Relaxed surfaces of Rb2Ti6O13 (C2/m)

Miller indices refer to the conventional cell with roughly a = 15.9 Å, b = 3.8 Å, c = 9.1 Å, beta = 100.4°. A slab's termination, or an adsorbate's site, needn't be the most stable one. Unless it was free, the lattice is the bulk crystal's, which may come from another functional.

A (110) slab (39 O, 6 Rb and 18 Ti atoms), relaxed in r2SCAN:
63
Lattice="8.2112 0 0 -1.6155 8.9792 0 0 0 26.6798" pbc="T T F"
Rb 0.152 6.879 7.831
O 2.564 1.109 8.344
O 2.921 3.942 8.585
O 5.408 0.709 8.762
O 5.361 3.538 8.796
O 5.652 6.481 8.769
Ti 4.108 2.027 8.85
O 3.218 6.894 8.855
Ti 4.442 5.083 9.047
Ti 4.746 8.135 9.29
O 6.573 8.916 9.53
Ti 1.537 0.804 9.888
O 0.847 2.577 9.948
Ti 2.02 3.886 10.24
O 1.181 5.504 10.204
O 1.088 8.201 10.264
Ti 2.32 6.984 10.51
O 3.496 2.14 10.564
O 3.844 5.058 10.791
O 4.201 7.959 10.988
Rb 6.635 2.233 11.154
Rb -1.087 6.628 11.519
O 1.587 0.899 11.963
O 2.095 3.728 12.235
Ti 3.363 1.853 12.519
O 2.445 6.731 12.481
O 4.569 0.601 12.748
Ti 3.742 4.902 12.786
O 4.567 3.3 12.95
O 4.92 6.222 13.132
Ti 4.071 7.972 13.073
O 5.711 8.82 13.34
O -0.094 2.439 13.548
Ti 0.755 0.689 13.607
O 0.259 5.36 13.73
Ti 1.084 3.759 13.893
O 0.257 8.06 13.931
O 2.381 1.929 14.199
Ti 1.463 6.807 14.16
O 2.731 4.933 14.445
O 3.239 7.762 14.717
Rb 5.913 2.032 15.161
Rb 6.402 6.428 15.526
O 0.626 0.701 15.692
O 0.982 3.603 15.889
O 1.33 6.521 16.116
Ti 2.506 1.677 16.169
O 3.738 0.46 16.416
Ti 2.806 4.775 16.439
O 3.645 3.157 16.476
O 3.979 6.084 16.731
Ti 3.289 7.857 16.792
O 4.849 8.724 17.15
Ti 0.08 0.526 17.39
Ti 0.384 3.578 17.633
O 1.608 1.767 17.824
Ti 0.718 6.633 17.83
O 7.385 2.18 17.911
O -0.535 5.123 17.884
O -0.582 7.952 17.917
O 1.905 4.718 18.095
O 2.262 7.552 18.335
Rb 4.674 1.782 18.849

A (100) slab (52 O, 8 Rb and 24 Ti atoms), relaxed in r2SCAN:
84
Lattice="7.6239 0 0 0 9.1234 0 0 0 31.6069" pbc="T T F"
O 0 0.299 8.19
Rb 1.827 2.383 8.613
Rb 5.797 2.383 8.613
O 0 6.729 9.225
O 3.812 6.865 9.271
Ti 0 8.622 9.672
O 3.812 3.9 9.985
O 0 3.882 10.077
Ti 3.812 8.468 10.176
O 1.907 8.543 10.34
O 5.716 8.543 10.34
O 3.812 1.311 10.383
Ti 0 5.641 10.601
Ti 3.812 5.574 10.597
O 0 1.232 10.715
O 1.923 5.782 11.126
O 5.701 5.782 11.126
Ti 0 2.693 11.616
Ti 3.812 2.663 11.569
O 0 7.485 11.823
O 3.812 7.648 11.826
O 1.923 2.888 12.008
O 5.701 2.888 12.008
Ti 1.81 7.83 12.208
Ti 5.814 7.83 12.208
O 3.812 4.686 12.473
O 0 4.715 12.587
Ti 1.907 4.882 13.012
Ti 5.717 4.882 13.012
O 1.833 0.134 13.235
O 5.791 0.134 13.235
O 3.812 1.947 13.466
O 0 2.065 13.61
O 1.938 6.567 13.657
O 5.686 6.567 13.657
Ti 1.904 1.945 13.997
Ti 5.72 1.945 13.997
O 1.976 3.808 14.462
O 5.648 3.808 14.462
Rb 3.812 8.118 15.107
Rb 0 8.067 15.221
O 1.942 1.454 15.803
O 5.682 1.454 15.803
Rb 0 3.964 16.386
Rb 3.812 3.913 16.5
O 1.976 8.223 17.145
O 5.648 8.223 17.145
Ti 1.904 0.963 17.61
Ti 5.72 0.963 17.61
O 1.938 5.464 17.95
O 5.686 5.464 17.95
O 0 0.843 17.997
O 3.812 0.961 18.141
O 1.833 2.773 18.372
O 5.791 2.773 18.372
Ti 1.907 7.149 18.595
Ti 5.717 7.149 18.595
O 0 7.317 19.02
O 3.812 7.345 19.134
Ti 1.81 4.201 19.399
Ti 5.814 4.201 19.399
O 1.923 0.02 19.599
O 5.701 0.02 19.599
O 3.812 4.383 19.781
O 0 4.546 19.784
Ti 0 0.215 19.991
Ti 3.812 0.245 20.038
O 1.923 6.249 20.481
O 5.701 6.249 20.481
O 0 1.676 20.892
Ti 0 6.39 21.006
Ti 3.812 6.457 21.01
O 3.812 1.597 21.224
O 1.907 3.488 21.267
O 5.716 3.488 21.267
Ti 3.812 3.563 21.431
O 0 8.149 21.53
O 3.812 8.131 21.622
Ti 0 3.409 21.935
O 3.812 5.166 22.336
O 0 5.302 22.382
Rb 1.827 0.525 22.994
Rb 5.797 0.525 22.994
O 0 2.609 23.417

A (11-1) slab (39 O, 6 Rb and 18 Ti atoms), relaxed in r2SCAN:
63
Lattice="8.2112 0 0 -2.5003 9.5664 0 0 0 26.1653" pbc="T T F"
Rb -1.38 7.228 7.938
O 2.506 0.059 8.13
O 0.103 5.056 8.087
O 5.72 0.177 8.484
O 3.16 5.076 8.472
O 1.014 2.442 8.604
Ti 1.466 4.257 8.666
Ti 3.968 0.028 9.12
Rb 6.358 2.991 9.165
Ti 1.515 1.025 9.582
O 0.017 0 9.744
O 3.623 1.799 9.744
O 2.179 7.726 9.656
Ti 4.061 8.733 9.788
O 4.738 6.996 9.883
Ti 3.481 5.657 10.174
O 1.737 4.613 10.49
O 0.301 9.148 10.65
O 4.378 4.259 10.947
O 1.566 1.835 11.32
O 3.27 9.254 11.339
Ti 3.418 2.705 11.426
Ti 1.399 7.895 11.388
O 0.144 6.571 11.628
O 2.734 6.453 12.025
Ti 1.039 5.088 12.24
O -0.145 3.762 12.329
O 4.581 1.835 12.393
Rb -1.915 8.117 12.375
O 2.384 3.601 12.946
Ti 0.719 2.168 13.013
O 7.326 1.288 13.083
Ti 5.722 0.407 13.153
O 1.557 8.54 13.219
O 1.86 0.741 13.772
Rb 5.856 4.025 13.791
O 4.087 8.38 13.836
Ti 2.902 7.053 13.925
O 1.207 5.689 14.14
O 3.797 5.571 14.537
Ti 0.524 9.436 14.74
O 4.876 0.74 14.845
O 0.672 2.888 14.826
Ti 2.543 4.247 14.777
O -0.436 7.883 15.218
O 3.641 2.994 15.515
O 2.204 7.529 15.676
Ti 0.46 6.485 15.991
O -0.796 5.146 16.282
O 2.819 0.776 16.421
O 6.425 2.576 16.421
Ti -0.12 3.408 16.377
O 1.762 4.416 16.509
Ti 4.927 1.551 16.583
Ti 2.474 2.547 17.046
Rb 5.794 9.151 17
Ti 2.475 7.884 17.5
O 5.427 0.133 17.561
O 0.722 2.398 17.681
O 0.782 7.066 17.693
O 3.936 2.516 18.035
O 3.838 7.085 18.078
Rb 5.322 4.914 18.227

A (20-3) slab (52 O, 8 Rb and 24 Ti atoms), relaxed in r2SCAN:
84
Lattice="3.8119 0 0 1.906 24.0367 0 0 0 27.4196" pbc="T T F"
O 3.812 3.684 7.838
O 3.812 14.201 7.854
Rb 1.906 16.366 8.225
O 3.812 18.481 8.483
O 1.906 20.651 8.741
O 1.906 5.496 8.796
Ti 3.812 4.952 8.92
Ti 3.812 20.052 9.035
Rb 1.906 2.082 9.122
O 3.812 7.123 9.076
O 1.906 9.199 9.103
O 3.812 11.429 9.061
O 3.812 22.333 9.267
Ti 1.906 7.305 9.393
Ti 1.906 10.963 9.412
Ti 3.812 13.519 9.361
Ti 1.906 22.443 9.578
O 1.906 13.076 9.799
O 3.812 0.162 10.081
O 3.812 15.269 10.366
O 3.812 4.052 10.575
O 3.812 20.037 10.905
O 1.906 7.047 11.198
O 1.906 10.879 11.226
O 1.906 21.935 11.402
O 3.812 12.964 11.743
Ti 1.906 12.616 11.921
Ti 3.812 21.566 11.948
Ti 3.812 0.124 12.003
Rb 3.812 9.07 11.977
O 3.812 23.599 12.046
Ti 3.812 15.07 12.123
O 3.812 1.858 12.346
Ti 3.812 3.804 12.38
O 1.906 4.239 12.494
O 1.906 14.586 12.471
Rb 1.906 18.536 12.529
Ti 1.906 6.206 12.835
O 3.812 5.854 13.004
O 3.812 16.627 12.992
O 3.812 20.856 13.516
O 1.906 7.915 13.702
O 1.906 12.326 13.718
O 1.906 23.423 13.903
O 3.812 3.615 14.428
O 3.812 14.387 14.415
Ti 1.906 14.035 14.585
Rb 1.906 1.706 14.891
O 1.906 5.655 14.948
O 1.906 16.003 14.925
Ti 3.812 16.437 15.04
O 3.812 18.384 15.074
Ti 3.812 5.171 15.296
Rb 3.812 11.171 15.443
Ti 3.812 20.118 15.417
O 1.906 20.679 15.374
Ti 1.906 7.625 15.498
Ti 1.906 22.712 15.472
O 3.812 7.278 15.677
O 3.812 22.343 16.017
O 1.906 9.362 16.194
O 1.906 13.194 16.222
O 3.812 0.204 16.514
O 3.812 16.19 16.844
O 3.812 4.973 17.054
O 3.812 20.08 17.338
O 1.906 7.166 17.621
Ti 3.812 21.836 17.841
Ti 1.906 9.278 18.007
Ti 1.906 12.936 18.026
Ti 3.812 6.722 18.059
O 1.906 21.945 18.153
O 1.906 11.043 18.316
O 3.812 13.118 18.344
Rb 1.906 18.159 18.297
Ti 3.812 0.189 18.385
O 3.812 8.812 18.359
Ti 3.812 15.29 18.499
O 1.906 14.746 18.623
O 3.812 23.627 18.679
O 3.812 1.76 18.937
Rb 1.906 3.876 19.194
O 3.812 6.04 19.566
O 3.812 16.558 19.582

A (31-2) slab (52 O, 8 Rb and 24 Ti atoms), relaxed in r2SCAN:
84
Lattice="9.8227 0 0 4.0343 10.3853 0 0 0 25.8197" pbc="T T F"
O 7.585 0.112 7.088
O 3.094 0.985 7.795
O 8.988 9.388 8.026
Rb 10.089 0.823 8.178
O 5.302 3.803 8.231
O 11.298 7.758 8.163
Ti 10.873 9.597 8.274
Ti 4.157 2.331 8.36
O 3.809 6.176 8.364
Rb 8.567 6.566 8.742
O 6.297 8.773 8.668
Ti 5.024 7.465 8.983
Ti 7.696 9.987 9.067
O 10.916 5.197 9.348
Ti 12.04 6.683 9.362
O 3.147 3.298 9.516
O 4.983 1.271 9.558
Ti 4.702 4.716 9.731
O 11.781 10.108 9.839
O 5.893 6.191 9.913
O 3.76 8.163 9.982
O 10.489 2.525 10.592
O 8.634 9.022 10.627
O 2.755 0.682 10.723
Ti 1.649 4.038 10.676
O 3.156 5.521 10.906
Rb 7.705 2.311 10.991
O 5.242 3.593 11.036
O 11.2 7.546 10.978
Ti 4.208 1.964 11.272
Ti 12.479 9.243 11.307
O 9.824 0.045 11.723
Ti 1.364 1.241 11.886
Ti 9.606 8.306 11.9
O 8.624 6.699 12
Rb 6.127 8.016 12.066
O 2.762 2.887 12.187
O 10.772 4.866 12.224
O 11.045 9.684 12.422
O 5.231 1.283 12.491
Ti 12.242 6.421 12.549
O 3.399 7.888 12.637
O 8.239 4.059 13.182
O 2.373 0.279 13.329
Ti 9.219 5.525 13.271
O 10.415 2.263 13.397
O 10.689 7.081 13.596
O 8.876 9.06 13.633
Rb 5.511 3.931 13.753
O 3.014 5.248 13.819
Ti 6.24 0.32 13.933
Ti 2.032 3.641 13.92
O 7.602 1.516 14.097
Ti 8.981 2.704 14.512
Ti 7.43 9.982 14.548
O 10.26 4.401 14.842
O 6.396 8.354 14.783
Rb 3.933 9.636 14.828
O 8.482 6.426 14.914
O 4.849 0.879 15.097
Ti 9.99 7.909 15.144
O 3.004 2.925 15.193
O 10.972 9.422 15.228
O 7.878 3.784 15.838
O 5.745 5.756 15.906
O 9.68 1.839 15.981
Ti 6.936 7.231 16.088
O 2.62 0.291 16.261
O 8.491 8.649 16.304
Ti 9.42 5.264 16.457
O 10.545 6.75 16.472
Ti 3.942 1.96 16.752
Ti 6.614 4.481 16.837
Rb 3.071 5.381 17.077
O 5.341 3.174 17.152
Ti 10.587 2.35 17.546
O 7.829 5.771 17.456
Ti 7.481 9.616 17.46
Rb 7.338 0.739 17.642
O 6.336 8.144 17.589
O 10.163 4.189 17.657
O 2.65 2.559 17.794
O 4.51 0.577 18.024
O 9.841 1.45 18.732

A (201) slab (52 O, 8 Rb and 24 Ti atoms), relaxed in r2SCAN:
84
Lattice="7.6239 0 0 -1.906 13.1741 0 0 0 26.7774" pbc="T T F"
O -1.905 13.169 8.038
O 1.907 8.423 8.527
O 5.715 8.409 8.522
O 0 6.128 8.592
O 3.814 6.095 8.592
Rb -0.093 10.633 8.674
Rb 3.885 10.593 8.698
O 3.815 2.584 9.032
O 0.003 2.671 8.999
Ti 1.906 6.801 8.986
Ti 5.718 6.788 8.988
Ti 0.001 0.767 9.503
Ti 0.002 4.339 9.461
Ti 3.812 4.328 9.462
O 1.914 4.598 9.588
O 5.712 4.592 9.592
Ti 3.793 0.974 10.049
O 1.894 1.04 10.225
O 5.737 1.082 10.262
O 1.934 12.254 10.268
O 5.682 12.084 10.415
O 1.928 6.87 10.821
O 5.695 6.864 10.822
O 3.814 4.848 11.302
O -0.001 4.936 11.314
Ti 1.9 5.158 11.673
Ti 5.725 5.151 11.677
O 3.81 1.199 11.909
O -0.001 1.075 12.101
Ti 1.826 1.513 12.186
Ti 5.805 1.505 12.156
O 1.851 3.282 12.167
O 5.772 3.276 12.208
Ti 1.907 12.029 12.152
Ti 5.718 12.074 12.162
Rb -0.009 8.267 12.259
Rb 3.818 8.228 12.362
O 0.025 12.465 12.452
O 3.79 12.518 12.534
O 1.947 10.322 12.589
O 5.665 10.329 12.69
O 1.934 5.845 13.389
O 5.69 5.853 13.388
O 1.959 1.369 14.087
O 5.677 1.376 14.189
O 1.928 12.354 14.243
O 5.693 12.407 14.325
Rb 3.806 3.47 14.416
Rb 0.009 3.431 14.519
O 1.852 8.422 14.569
O 5.773 8.416 14.61
Ti 1.819 10.193 14.622
Ti 5.798 10.185 14.592
Ti 0 12.798 14.616
Ti 3.811 12.844 14.625
O 0.001 10.623 14.677
O 3.814 10.499 14.868
Ti 1.899 6.547 15.1
Ti 5.724 6.54 15.105
O 0.001 6.762 15.463
O 3.81 6.851 15.475
O 1.929 4.834 15.956
O 5.696 4.828 15.957
O 0.036 12.788 16.363
O 1.887 10.617 16.516
O 3.784 12.618 16.51
O 5.73 10.658 16.552
Ti 3.831 10.724 16.729
O 1.912 7.107 17.185
O 5.71 7.1 17.189
Ti -0.002 7.359 17.317
Ti 3.812 7.37 17.315
Ti -0.001 10.931 17.275
O 3.809 9.114 17.746
Ti 1.906 4.91 17.789
Ti 5.718 4.897 17.792
O -0.003 9.027 17.778
Rb 0.093 1.065 18.104
Rb 3.739 1.105 18.079
O 0 5.57 18.185
O 3.81 5.603 18.185
O 1.908 3.289 18.255
O 5.717 3.275 18.251
O -0.001 11.703 18.739

A (20-1) slab (26 O, 4 Rb and 12 Ti atoms), relaxed in r2SCAN:
42
Lattice="3.8119 0 0 1.906 10.9771 0 0 0 31.0395" pbc="T T F"
Rb 3.812 5.47 7.969
O 1.906 3.537 8.507
O 1.906 5.763 9.98
Ti 1.906 3.762 10.173
O 3.812 3.621 10.698
O 1.906 1.891 11.082
O 1.906 8.404 11.361
Ti 3.812 1.761 11.632
Ti 1.906 6.611 11.571
O 3.812 6.367 12.03
O 3.812 0.073 12.344
O 1.906 4.648 12.398
Ti 3.812 4.541 12.843
Ti 1.906 9.304 12.984
O 3.812 2.657 13.171
O 3.812 9.018 13.345
O 1.906 7.298 13.751
Ti 3.812 7.259 14.3
O 3.812 5.281 14.442
Rb 1.906 1.07 14.544
O 1.906 9.862 15.031
O 3.812 7.49 16.009
Rb 1.906 5.304 16.495
O 3.812 1.093 16.598
Ti 1.906 10.092 16.74
O 3.812 10.053 17.289
O 1.906 8.333 17.695
O 3.812 3.717 17.869
Ti 3.812 8.047 18.056
Ti 3.812 1.833 18.197
O 1.906 1.727 18.641
O 3.812 6.301 18.696
O 3.812 0.007 19.01
Ti 3.812 4.613 19.407
Ti 3.812 10.741 19.469
O 3.812 8.947 19.678
O 1.906 4.484 19.957
O 3.812 2.754 20.341
Ti 1.906 2.613 20.867
O 1.906 0.611 21.059
O 1.906 2.838 22.532
Rb 3.812 0.905 23.071

A (010) slab (78 O, 12 Rb and 36 Ti atoms), relaxed in r2SCAN:
126
Lattice="9.1234 0 0 2.9079 15.7069 0 0 0 25.4299" pbc="T T F"
O 6.886 1.499 7.588
O 5.145 14.207 7.588
O 4.037 2.342 7.667
Rb 8.282 6.902 7.725
Rb 3.749 8.805 7.725
O 7.995 13.365 7.667
O 1.231 2.683 7.769
O 10.801 13.024 7.769
O 2.138 5.473 7.875
O 9.893 10.234 7.875
Ti 5.76 2.902 8.049
Ti 2.73 3.669 8.022
O 4.927 4.67 7.969
O 7.105 11.037 7.969
Ti 9.301 12.038 8.022
Ti 6.271 12.805 8.049
O 7.686 3.787 8.07
O 4.345 11.92 8.07
O 0 0 8.188
Ti 8.655 1.832 8.164
Ti 3.377 13.875 8.164
O 1.454 7.853 9.533
Rb 2.566 0.602 9.637
Ti 2.015 6.055 9.632
Ti 10.016 9.652 9.632
Rb 9.465 15.105 9.637
O 2.947 3.992 9.823
Ti 4.975 5.136 9.779
O 9.379 5.234 9.831
O 3.872 6.565 9.75
O 8.159 9.142 9.75
O 2.652 10.473 9.831
Ti 7.056 10.571 9.779
O 9.084 11.715 9.823
O 8.554 2.182 9.927
O 5.794 3.1 9.872
Ti 7.937 4.208 9.85
O 6.703 5.667 9.893
O 5.328 10.04 9.893
Ti 4.094 11.499 9.85
O 6.237 12.607 9.872
O 3.477 13.525 9.927
O 4.774 4.632 11.733
O 2.096 5.625 11.683
Rb 8.177 7.181 11.709
Rb 3.855 8.526 11.709
O 9.936 10.082 11.683
O 7.257 11.075 11.733
O 6.717 1.27 11.779
O 3.915 2.155 11.787
O 1.243 2.648 11.799
Ti 5.642 2.713 11.841
Ti 2.696 3.639 11.781
O 7.637 3.72 11.798
O 4.394 11.987 11.798
Ti 9.335 12.068 11.781
Ti 6.389 12.994 11.841
O 10.788 13.059 11.799
O 8.116 13.552 11.787
O 5.315 14.437 11.779
Ti 8.589 1.786 11.941
Ti 3.442 13.921 11.941
O 0 0 11.956
Ti 1.988 6.068 13.489
O 1.454 7.853 13.474
Ti 10.043 9.639 13.489
O 2.94 4.134 13.632
Ti 7.881 4.215 13.649
Ti 4.935 5.141 13.589
O 9.334 5.205 13.631
O 6.662 5.698 13.642
O 5.369 10.008 13.642
O 2.697 10.501 13.631
Ti 7.096 10.566 13.589
Ti 4.15 11.492 13.649
O 9.091 11.573 13.632
Rb 2.401 0.672 13.721
O 8.482 2.228 13.747
O 5.803 3.221 13.697
O 3.861 6.583 13.65
O 8.17 9.124 13.65
O 6.228 12.486 13.697
O 3.55 13.479 13.747
Rb 9.631 15.035 13.721
O 3.874 2.187 15.537
O 2.023 5.672 15.503
O 10.008 10.035 15.503
O 8.157 13.52 15.537
O 1.198 2.619 15.599
Ti 2.641 3.646 15.58
O 7.63 3.862 15.607
O 4.783 4.753 15.558
O 7.248 10.954 15.558
O 4.401 11.845 15.607
Ti 9.391 12.061 15.58
O 10.833 13.088 15.599
O 6.705 1.288 15.68
Ti 5.602 2.717 15.651
Ti 6.429 12.989 15.651
O 5.326 14.419 15.68
Ti 8.562 1.798 15.798
Rb 8.011 7.251 15.793
Rb 4.02 8.456 15.793
Ti 3.469 13.909 15.798
O 0 0 15.897
O 1.454 7.853 17.242
Ti 1.923 6.022 17.266
Ti 10.108 9.685 17.266
O 2.891 4.066 17.36
Ti 7.847 4.185 17.408
Ti 4.817 4.951 17.381
Ti 7.214 10.756 17.381
Ti 4.184 11.522 17.408
O 9.14 11.641 17.36
O 5.651 3.184 17.46
O 6.381 12.523 17.46
O 8.439 2.381 17.555
O 3.592 13.326 17.555
Rb 2.295 0.952 17.705
O 9.347 5.171 17.661
O 2.685 10.536 17.661
Rb 9.736 14.755 17.705
O 6.541 5.511 17.763
O 3.691 6.354 17.842
O 8.34 9.353 17.842
O 5.491 10.196 17.763
